Relaxed structures from a DFT study of Pt on Ir's site at the intrinsic stacking fault on (111) in Ir (Fm-3m)

They can include metastable forms and reference structures, such as a clean host or a free molecule. Learned potentials proposed many of the starting structures, and made any amorphous part.

A guest at one site (Ir131Pt), relaxed in r2SCAN:
132
Lattice="8.1569 -4.7094 0 0 9.4187 0 0 0 24.4309" pbc="T T T"
Ir 5.438 -3.139 2.214
Ir 1.359 -0.785 2.214
Ir 4.078 -0.784 2.213
Ir 6.797 -0.785 2.214
Ir 0 1.57 2.214
Ir 2.719 1.57 2.214
Ir 5.438 1.57 2.214
Ir 1.359 3.923 2.213
Ir 4.079 3.925 2.214
Ir 6.798 3.925 2.213
Ir 0 6.279 2.214
Ir 2.719 6.279 2.214
Ir 2.72 -1.57 4.431
Ir 5.44 -1.571 4.436
Ir 1.359 0.785 4.432
Ir 4.079 0.784 4.431
Ir 6.797 0.785 4.432
Ir 0 3.14 4.431
Ir 2.719 3.14 4.431
Ir 5.436 3.139 4.436
Ir 8.156 3.139 4.431
Ir 1.359 5.496 4.436
Ir 4.078 5.494 4.432
Ir 6.797 5.494 4.431
Ir 4.078 -2.355 6.655
Ir 6.797 -2.355 6.659
Ir 0 0 6.654
Ir 2.719 0 6.654
Ir 5.438 0.001 6.655
Ir 1.359 2.355 6.654
Ir 4.078 2.355 6.659
Ir 6.798 2.354 6.655
Ir 0 4.709 6.655
Ir 2.719 4.709 6.655
Ir 5.438 4.71 6.655
Ir 1.359 7.064 6.659
Ir 5.437 -3.139 8.871
Ir 8.144 -3.132 8.85
Ir 4.073 -0.782 8.875
Ir 6.796 -0.784 8.871
Ir 2.732 1.577 8.85
Ir 5.439 1.571 8.871
Ir 1.359 3.918 8.875
Ir 4.08 3.925 8.871
Ir 6.803 3.928 8.875
Ir 0 6.278 8.871
Ir 2.719 6.278 8.871
Ir 1.359 8.619 8.85
Ir 5.438 -1.57 11.088
Ir 8.15 -1.553 11.087
Pt 1.359 0.785 11.083
Ir 4.097 0.783 11.087
Ir 6.797 0.785 11.086
Ir 5.438 3.14 11.088
Ir 8.146 3.125 11.087
Ir 2.726 3.156 11.087
Ir 1.359 5.494 11.088
Ir 4.078 5.494 11.086
Ir 6.779 5.492 11.087
Ir 2.73 7.834 11.087
Ir 5.438 -3.139 13.337
Ir 4.074 -0.782 13.331
Ir 6.797 -0.785 13.337
Ir 5.438 1.57 13.337
Ir 1.359 3.919 13.331
Ir 4.079 3.924 13.337
Ir 6.802 3.927 13.331
Ir 0 6.279 13.337
Ir 2.718 6.279 13.337
Ir 8.15 -3.136 13.356
Ir 2.726 1.574 13.356
Ir 1.359 8.626 13.356
Ir 5.436 -1.569 15.55
Ir 1.359 0.785 15.546
Ir 5.439 3.14 15.55
Ir 1.359 5.492 15.55
Ir 6.796 -3.924 15.552
Ir 8.156 -1.569 15.552
Ir 4.08 0.785 15.552
Ir 6.797 0.785 15.55
Ir 2.72 3.141 15.552
Ir 4.078 5.494 15.55
Ir -0.001 7.847 15.552
Ir 2.72 7.847 15.552
Ir 4.078 -2.355 17.764
Ir 6.797 -2.354 17.766
Ir 0 0 17.765
Ir 2.719 0 17.765
Ir 5.438 0 17.764
Ir 1.359 2.354 17.765
Ir 4.079 2.355 17.766
Ir 6.798 2.355 17.764
Ir 0 4.709 17.764
Ir 2.719 4.709 17.764
Ir 5.438 4.71 17.764
Ir 1.359 7.063 17.766
Ir 5.438 -3.14 19.988
Ir 1.359 -0.785 19.988
Ir 4.079 -0.785 19.987
Ir 6.798 -0.785 19.988
Ir 0 1.57 19.988
Ir 2.719 1.57 19.988
Ir 5.437 1.569 19.988
Ir 1.359 3.925 19.987
Ir 4.078 3.924 19.988
Ir 6.797 3.924 19.987
Ir 0 6.28 19.988
Ir 2.719 6.28 19.988
Ir 6.797 -3.925 22.206
Ir 2.719 -1.57 22.206
Ir 5.437 -1.57 22.207
Ir 1.359 0.785 22.208
Ir 4.079 0.785 22.206
Ir 6.797 0.785 22.206
Ir 0 3.14 22.206
Ir 2.719 3.14 22.206
Ir 5.438 3.14 22.207
Ir 1.359 5.494 22.207
Ir 4.078 5.494 22.206
Ir 0 7.849 22.206
Ir 4.078 -2.355 24.426
Ir 6.797 -2.355 24.426
Ir 0 0 24.424
Ir 2.719 0 24.424
Ir 5.438 0 24.426
Ir 1.359 2.354 24.424
Ir 4.078 2.355 24.426
Ir 6.797 2.355 24.426
Ir 0 4.709 24.426
Ir 2.719 4.709 24.426
Ir 5.438 4.709 24.426
Ir 1.359 7.064 24.426

A guest at one site (Ir131Pt), relaxed in r2SCAN:
132
Lattice="8.1569 -4.7094 0 0 9.4187 0 0 0 24.4309" pbc="T T T"
Ir 5.438 -3.14 2.213
Ir 8.156 -3.14 2.212
Ir 4.079 -0.786 2.212
Ir 6.799 -0.786 2.216
Ir 2.719 1.57 2.213
Ir 5.439 1.569 2.212
Ir 1.359 3.925 2.212
Ir 4.079 3.925 2.212
Ir 6.796 3.924 2.216
Ir 0 6.279 2.213
Ir 2.719 6.281 2.216
Ir 1.359 8.633 2.212
Ir 6.797 -3.924 4.433
Ir 2.719 -1.568 4.437
Ir 5.438 -1.57 4.433
Ir 1.359 0.784 4.43
Ir 4.079 0.784 4.43
Ir 6.797 0.785 4.433
Ir 0.002 3.139 4.437
Ir 2.719 3.141 4.43
Ir 5.436 3.139 4.437
Ir 1.359 5.494 4.433
Ir 4.079 5.494 4.433
Ir 0 7.849 4.433
Ir 2.719 -0.014 6.638
Ir 1.347 2.362 6.638
Ir 4.091 2.362 6.638
Ir 6.796 -2.353 6.657
Ir 0.004 0.003 6.661
Ir 5.433 0.003 6.661
Ir 8.155 0 6.657
Ir 6.798 2.356 6.657
Ir 2.719 4.704 6.661
Ir 5.44 4.71 6.657
Ir 1.36 7.063 6.657
Ir 4.078 7.063 6.657
Ir 5.438 -3.14 8.872
Ir 8.138 -3.139 8.874
Ir 4.088 -0.801 8.874
Ir 6.797 -0.785 8.875
Pt 2.719 1.57 8.862
Ir 5.457 1.57 8.874
Ir 1.35 3.941 8.874
Ir 4.088 3.941 8.874
Ir 6.798 3.925 8.875
Ir 0 6.279 8.872
Ir 2.719 6.279 8.875
Ir 1.35 8.617 8.874
Ir 2.719 -1.566 11.084
Ir 5.439 -1.57 11.09
Ir 1.357 0.783 11.108
Ir 4.081 0.783 11.108
Ir 6.798 0.784 11.09
Ir 0.003 3.138 11.084
Ir 2.719 3.143 11.108
Ir 5.435 3.138 11.084
Ir 8.156 3.14 11.09
Ir 1.36 5.495 11.09
Ir 4.078 5.495 11.09
Ir 6.797 5.493 11.09
Ir 5.438 -3.14 13.336
Ir 1.359 -0.785 13.335
Ir 4.079 -0.785 13.335
Ir 6.798 -0.785 13.336
Ir -0.001 1.569 13.335
Ir 2.719 1.57 13.336
Ir 5.439 1.569 13.335
Ir 1.359 3.925 13.335
Ir 4.079 3.925 13.335
Ir 6.797 3.924 13.336
Ir 0 6.279 13.336
Ir 2.719 6.279 13.336
Ir 6.797 -3.924 15.549
Ir 2.719 -1.57 15.548
Ir 5.438 -1.57 15.549
Ir 6.798 0.785 15.549
Ir 0 3.14 15.548
Ir 5.438 3.14 15.548
Ir 1.359 5.494 15.549
Ir 4.079 5.494 15.549
Ir 0 7.848 15.549
Ir 1.359 0.785 15.551
Ir 4.078 0.785 15.551
Ir 2.719 3.14 15.551
Ir 4.078 -2.354 17.764
Ir 6.798 -2.355 17.764
Ir 0 0 17.763
Ir 2.719 0 17.764
Ir 5.438 0 17.763
Ir 1.359 2.355 17.764
Ir 4.079 2.355 17.764
Ir 6.797 2.355 17.764
Ir 0 4.709 17.764
Ir 2.719 4.71 17.763
Ir 5.438 4.709 17.764
Ir 1.36 7.065 17.764
Ir 5.438 -3.14 19.986
Ir 1.359 -0.785 19.986
Ir 4.078 -0.785 19.986
Ir 6.797 -0.785 19.987
Ir 0 1.57 19.986
Ir 2.719 1.57 19.989
Ir 5.438 1.57 19.986
Ir 1.359 3.925 19.986
Ir 4.079 3.925 19.986
Ir 6.798 3.925 19.987
Ir 0 6.279 19.986
Ir 2.719 6.279 19.987
Ir 6.797 -3.924 22.206
Ir 2.719 -1.57 22.206
Ir 5.438 -1.57 22.206
Ir 1.359 0.785 22.205
Ir 4.078 0.785 22.205
Ir 6.797 0.785 22.206
Ir 0 3.14 22.206
Ir 2.719 3.14 22.205
Ir 5.438 3.14 22.206
Ir 1.359 5.494 22.206
Ir 4.078 5.494 22.206
Ir 0 7.849 22.206
Ir 4.078 -2.355 24.426
Ir 6.797 -2.354 24.426
Ir 0.001 0.001 24.423
Ir 2.719 0 24.425
Ir 5.437 0.001 24.423
Ir 1.359 2.355 24.425
Ir 4.079 2.355 24.425
Ir 6.797 2.355 24.426
Ir 0 4.709 24.426
Ir 2.719 4.708 24.423
Ir 5.438 4.709 24.426
Ir 1.36 7.064 24.426

A guest at one site (Ir131Pt), relaxed in r2SCAN:
132
Lattice="8.1569 -4.7094 0 0 9.4187 0 0 0 24.4309" pbc="T T T"
Ir 5.439 -3.14 2.217
Ir 1.36 -0.785 2.211
Ir 4.078 -0.784 2.213
Ir 6.797 -0.785 2.213
Ir 0 1.571 2.211
Ir 2.718 1.569 2.217
Ir 5.439 1.569 2.213
Ir 1.36 3.924 2.213
Ir 4.079 3.925 2.213
Ir 6.797 3.924 2.211
Ir 0 6.281 2.217
Ir 2.718 6.279 2.213
Ir 6.787 -3.918 4.416
Ir 2.715 -1.568 4.437
Ir 5.437 -1.57 4.433
Ir 1.37 0.791 4.416
Ir 4.079 0.786 4.433
Ir 6.798 0.784 4.433
Ir 0 3.136 4.437
Ir 2.72 3.14 4.433
Ir 5.441 3.142 4.437
Ir 1.359 5.493 4.433
Ir 4.078 5.495 4.433
Ir 0 7.837 4.416
Ir 4.078 -2.355 6.659
Ir 6.788 -2.338 6.659
Pt 0 0 6.659
Ir 2.738 0 6.659
Ir 5.438 0 6.659
Ir 6.788 2.338 6.659
Ir 1.369 2.371 6.659
Ir 4.078 2.355 6.659
Ir 0 4.709 6.659
Ir 2.719 4.709 6.659
Ir 5.419 4.709 6.659
Ir 1.369 7.048 6.659
Ir 5.441 -3.142 8.872
Ir 1.371 -0.791 8.894
Ir 4.08 -0.787 8.876
Ir 6.798 -0.783 8.876
Ir 0 1.583 8.894
Ir 2.716 1.568 8.872
Ir 5.436 1.569 8.876
Ir 1.359 3.927 8.876
Ir 4.077 3.923 8.876
Ir 6.786 3.918 8.894
Ir 0 6.283 8.872
Ir 2.721 6.279 8.876
Ir 6.795 -3.923 11.094
Ir 2.717 -1.569 11.086
Ir 5.439 -1.57 11.089
Ir 1.362 0.786 11.094
Ir 4.078 0.784 11.089
Ir 6.797 0.785 11.089
Ir 0 3.137 11.086
Ir 2.718 3.14 11.089
Ir 5.44 3.141 11.086
Ir 1.36 5.495 11.089
Ir 4.079 5.494 11.089
Ir 0 7.846 11.094
Ir 5.438 -3.139 13.336
Ir 1.36 -0.785 13.337
Ir 4.078 -0.785 13.333
Ir 6.798 -0.785 13.333
Ir 0 1.571 13.337
Ir 2.719 1.57 13.336
Ir 5.438 1.57 13.333
Ir 1.359 3.924 13.333
Ir 4.079 3.924 13.333
Ir 6.797 3.924 13.337
Ir 0 6.279 13.336
Ir 2.719 6.28 13.333
Ir 6.797 -3.924 15.548
Ir 2.719 -1.57 15.548
Ir 5.439 -1.57 15.547
Ir 1.36 0.785 15.548
Ir 4.078 0.784 15.547
Ir 6.797 0.785 15.547
Ir 0 3.14 15.548
Ir 2.718 3.14 15.547
Ir 5.438 3.139 15.548
Ir 1.36 5.495 15.547
Ir 4.079 5.494 15.547
Ir 0 7.848 15.548
Ir 4.078 -2.355 17.763
Ir 6.797 -2.354 17.762
Ir 0 0 17.763
Ir 2.719 0 17.762
Ir 5.438 0 17.762
Ir 1.36 2.355 17.762
Ir 4.079 2.355 17.763
Ir 6.797 2.354 17.762
Ir 0 4.709 17.763
Ir 2.719 4.709 17.762
Ir 5.437 4.709 17.762
Ir 1.36 7.064 17.762
Ir 5.438 -3.14 19.987
Ir 1.359 -0.785 19.985
Ir 4.078 -0.785 19.986
Ir 6.797 -0.785 19.986
Ir 0 1.57 19.985
Ir 2.719 1.57 19.987
Ir 5.438 1.57 19.986
Ir 1.36 3.924 19.986
Ir 4.078 3.925 19.986
Ir 6.797 3.925 19.985
Ir 0 6.279 19.987
Ir 2.719 6.279 19.986
Ir 6.797 -3.924 22.205
Ir 2.718 -1.569 22.203
Ir 5.438 -1.57 22.206
Ir 1.359 0.785 22.205
Ir 4.079 0.785 22.206
Ir 6.797 0.785 22.206
Ir 0 3.138 22.203
Ir 2.719 3.14 22.206
Ir 5.439 3.14 22.203
Ir 1.359 5.494 22.206
Ir 4.078 5.494 22.206
Ir 0 7.849 22.205
Ir 4.08 -2.355 24.427
Ir 6.797 -2.354 24.424
Ir 0 0 24.424
Ir 2.72 0 24.424
Ir 5.438 0 24.424
Ir 1.359 2.355 24.424
Ir 4.077 2.354 24.427
Ir 6.797 2.354 24.424
Ir 0 4.711 24.427
Ir 2.719 4.709 24.424
Ir 5.437 4.709 24.424
Ir 1.36 7.064 24.424

A guest at one site (Ir131Pt), relaxed in r2SCAN:
132
Lattice="8.1569 -4.7094 0 0 9.4187 0 0 0 24.4309" pbc="T T T"
Ir 5.438 -3.14 2.215
Ir 8.138 -3.14 2.215
Ir 4.088 -0.802 2.215
Ir 6.797 -0.785 2.215
Pt 2.719 1.57 2.215
Ir 5.457 1.57 2.215
Ir 1.35 3.941 2.215
Ir 4.088 3.941 2.215
Ir 6.797 3.924 2.215
Ir 0 6.279 2.215
Ir 2.719 6.279 2.215
Ir 1.35 8.617 2.215
Ir 2.719 -1.565 4.433
Ir 5.439 -1.57 4.437
Ir 6.799 0.784 4.437
Ir 0.004 3.137 4.433
Ir 5.434 3.137 4.433
Ir 8.155 3.139 4.437
Ir 1.36 5.496 4.437
Ir 4.078 5.496 4.437
Ir 6.796 5.493 4.437
Ir 1.349 0.779 4.454
Ir 4.089 0.779 4.454
Ir 2.719 3.152 4.454
Ir 4.079 -2.354 6.661
Ir 6.798 -2.356 6.661
Ir 0.002 0.001 6.657
Ir 2.719 -0.001 6.663
Ir 5.436 0.001 6.657
Ir 1.359 2.355 6.663
Ir 4.079 2.355 6.663
Ir 6.797 2.354 6.661
Ir 0.001 4.71 6.661
Ir 2.719 4.707 6.657
Ir 5.437 4.71 6.661
Ir 1.359 7.065 6.661
Ir 5.438 -3.14 8.876
Ir 1.359 -0.786 8.877
Ir 4.078 -0.786 8.877
Ir 6.796 -0.784 8.872
Ir -0.001 1.57 8.877
Ir 2.719 1.57 8.876
Ir 5.439 1.57 8.877
Ir 1.359 3.925 8.877
Ir 4.079 3.925 8.877
Ir 6.799 3.925 8.872
Ir 0 6.279 8.876
Ir 2.719 6.277 8.872
Ir 6.797 -3.925 11.088
Ir 2.719 -1.568 11.09
Ir 5.438 -1.57 11.088
Ir 1.359 0.785 11.089
Ir 4.079 0.785 11.089
Ir 6.798 0.785 11.088
Ir 0.001 3.139 11.09
Ir 2.719 3.14 11.089
Ir 5.437 3.139 11.09
Ir 1.359 5.495 11.088
Ir 4.078 5.495 11.088
Ir 0 7.849 11.088
Ir 5.438 -3.14 13.333
Ir 1.359 -0.785 13.334
Ir 4.079 -0.785 13.334
Ir 6.798 -0.785 13.334
Ir 0 1.57 13.334
Ir 2.719 1.57 13.335
Ir 5.438 1.57 13.334
Ir 1.359 3.925 13.334
Ir 4.078 3.925 13.334
Ir 6.797 3.924 13.334
Ir 0 6.279 13.333
Ir 2.719 6.279 13.334
Ir 6.797 -3.925 15.547
Ir 2.719 -1.57 15.547
Ir 5.438 -1.57 15.547
Ir 1.36 0.785 15.546
Ir 4.078 0.785 15.546
Ir 6.798 0.785 15.547
Ir 0 3.14 15.547
Ir 2.719 3.139 15.546
Ir 5.438 3.14 15.547
Ir 1.36 5.495 15.547
Ir 4.078 5.495 15.547
Ir 0 7.849 15.547
Ir 4.078 -2.355 17.762
Ir 6.797 -2.355 17.762
Ir 0.001 0.001 17.76
Ir 2.719 0 17.761
Ir 5.437 0.001 17.76
Ir 1.359 2.355 17.761
Ir 4.079 2.355 17.761
Ir 6.797 2.355 17.762
Ir 0 4.709 17.762
Ir 2.719 4.708 17.76
Ir 5.438 4.709 17.762
Ir 1.36 7.064 17.762
Ir 5.438 -3.14 19.984
Ir 1.359 -0.785 19.984
Ir 4.079 -0.785 19.984
Ir 6.799 -0.786 19.988
Ir -0.001 1.569 19.984
Ir 2.719 1.57 19.984
Ir 5.438 1.569 19.984
Ir 1.359 3.925 19.984
Ir 4.078 3.925 19.984
Ir 6.796 3.924 19.988
Ir 0 6.279 19.984
Ir 2.719 6.281 19.988
Ir 6.798 -3.923 22.204
Ir 2.719 -1.568 22.208
Ir 5.437 -1.57 22.204
Ir 1.359 0.784 22.202
Ir 4.079 0.784 22.202
Ir 6.797 0.786 22.204
Ir 0.001 3.139 22.208
Ir 2.719 3.141 22.202
Ir 5.436 3.139 22.208
Ir 1.359 5.494 22.204
Ir 4.079 5.494 22.204
Ir 0.001 7.849 22.204
Ir 6.796 -2.353 24.424
Ir 0.004 0.002 24.428
Ir 2.719 -0.012 24.407
Ir 5.434 0.002 24.428
Ir 8.155 0 24.424
Ir 1.349 2.361 24.407
Ir 4.089 2.361 24.407
Ir 6.798 2.356 24.424
Ir 2.719 4.705 24.428
Ir 5.44 4.71 24.424
Ir 1.36 7.062 24.424
Ir 4.078 7.062 24.424

A guest at one site (Ir131Pt), relaxed in r2SCAN:
132
Lattice="8.1569 -4.7094 0 0 9.4187 0 0 0 24.4309" pbc="T T T"
Ir 5.442 -3.142 2.213
Ir 1.369 -0.791 2.235
Ir 4.079 -0.786 2.217
Ir 6.798 -0.783 2.217
Ir 0 1.581 2.235
Ir 2.715 1.567 2.213
Ir 5.436 1.57 2.217
Ir 1.359 3.926 2.217
Ir 4.077 3.923 2.217
Ir 6.787 3.919 2.235
Ir 0 6.284 2.213
Ir 2.72 6.279 2.217
Ir 6.796 -3.924 4.44
Ir 2.718 -1.569 4.433
Ir 5.439 -1.57 4.437
Ir 1.361 0.786 4.44
Ir 4.078 0.784 4.437
Ir 6.797 0.786 4.437
Ir 0 3.138 4.433
Ir 2.718 3.14 4.437
Ir 5.439 3.14 4.433
Ir 1.36 5.495 4.437
Ir 4.079 5.493 4.437
Ir 0 7.848 4.44
Ir 4.077 -2.354 6.657
Ir 6.797 -2.354 6.662
Ir 0 0 6.661
Ir 2.72 0 6.662
Ir 5.438 0 6.661
Ir 1.36 2.355 6.662
Ir 4.08 2.356 6.657
Ir 6.797 2.354 6.662
Ir 0 4.708 6.657
Ir 2.719 4.709 6.661
Ir 5.437 4.71 6.662
Ir 1.36 7.063 6.662
Ir 5.439 -3.14 8.877
Ir 1.359 -0.785 8.875
Ir 4.079 -0.785 8.874
Ir 6.798 -0.785 8.874
Ir 0 1.57 8.875
Ir 2.718 1.569 8.877
Ir 5.438 1.57 8.874
Ir 1.359 3.925 8.874
Ir 4.078 3.924 8.874
Ir 6.797 3.924 8.875
Ir 0 6.28 8.877
Ir 2.719 6.279 8.874
Ir 6.797 -3.924 11.089
Ir 2.719 -1.57 11.087
Ir 5.438 -1.57 11.088
Ir 1.36 0.785 11.089
Ir 4.079 0.785 11.088
Ir 6.797 0.785 11.088
Ir 0 3.14 11.087
Ir 2.719 3.14 11.088
Ir 5.438 3.14 11.087
Ir 1.36 5.494 11.088
Ir 4.078 5.494 11.088
Ir 0 7.849 11.089
Ir 5.438 -3.14 13.334
Ir 1.36 -0.785 13.332
Ir 4.079 -0.785 13.333
Ir 6.797 -0.785 13.333
Ir 0 1.57 13.332
Ir 2.719 1.57 13.334
Ir 5.438 1.57 13.333
Ir 1.36 3.924 13.333
Ir 4.078 3.925 13.333
Ir 6.797 3.924 13.332
Ir 0 6.279 13.334
Ir 2.719 6.279 13.333
Ir 6.797 -3.924 15.546
Ir 2.718 -1.569 15.545
Ir 5.438 -1.57 15.547
Ir 1.359 0.785 15.546
Ir 4.079 0.785 15.547
Ir 6.798 0.785 15.547
Ir 0 3.139 15.545
Ir 2.719 3.14 15.547
Ir 5.439 3.14 15.545
Ir 1.359 5.494 15.547
Ir 4.078 5.495 15.547
Ir 0 7.849 15.546
Ir 4.08 -2.356 17.764
Ir 6.797 -2.354 17.759
Ir 0 0 17.76
Ir 2.72 0 17.759
Ir 5.438 0 17.761
Ir 1.36 2.355 17.759
Ir 4.077 2.354 17.764
Ir 6.797 2.354 17.759
Ir 0 4.711 17.764
Ir 2.719 4.709 17.761
Ir 5.437 4.709 17.759
Ir 1.36 7.064 17.759
Ir 5.439 -3.14 19.988
Ir 1.361 -0.786 19.981
Ir 4.078 -0.784 19.984
Ir 6.797 -0.786 19.984
Ir 0 1.571 19.981
Ir 2.718 1.569 19.988
Ir 5.439 1.57 19.984
Ir 1.36 3.924 19.984
Ir 4.079 3.925 19.984
Ir 6.796 3.924 19.981
Ir 0 6.281 19.988
Ir 2.718 6.279 19.984
Ir 6.787 -3.919 22.186
Ir 2.715 -1.567 22.208
Ir 5.436 -1.57 22.204
Ir 1.369 0.791 22.186
Ir 4.079 0.786 22.204
Ir 6.798 0.783 22.204
Ir 0 3.135 22.208
Ir 2.72 3.14 22.204
Ir 5.442 3.142 22.208
Ir 1.359 5.493 22.204
Ir 4.077 5.495 22.204
Ir 0 7.837 22.186
Ir 4.078 -2.355 24.426
Ir 6.788 -2.338 24.426
Pt 0 0 24.426
Ir 2.738 0 24.426
Ir 5.438 0 24.426
Ir 6.788 2.338 24.426
Ir 1.369 2.371 24.426
Ir 4.078 2.355 24.426
Ir 0 4.709 24.426
Ir 2.719 4.709 24.426
Ir 5.419 4.709 24.426
Ir 1.369 7.047 24.426
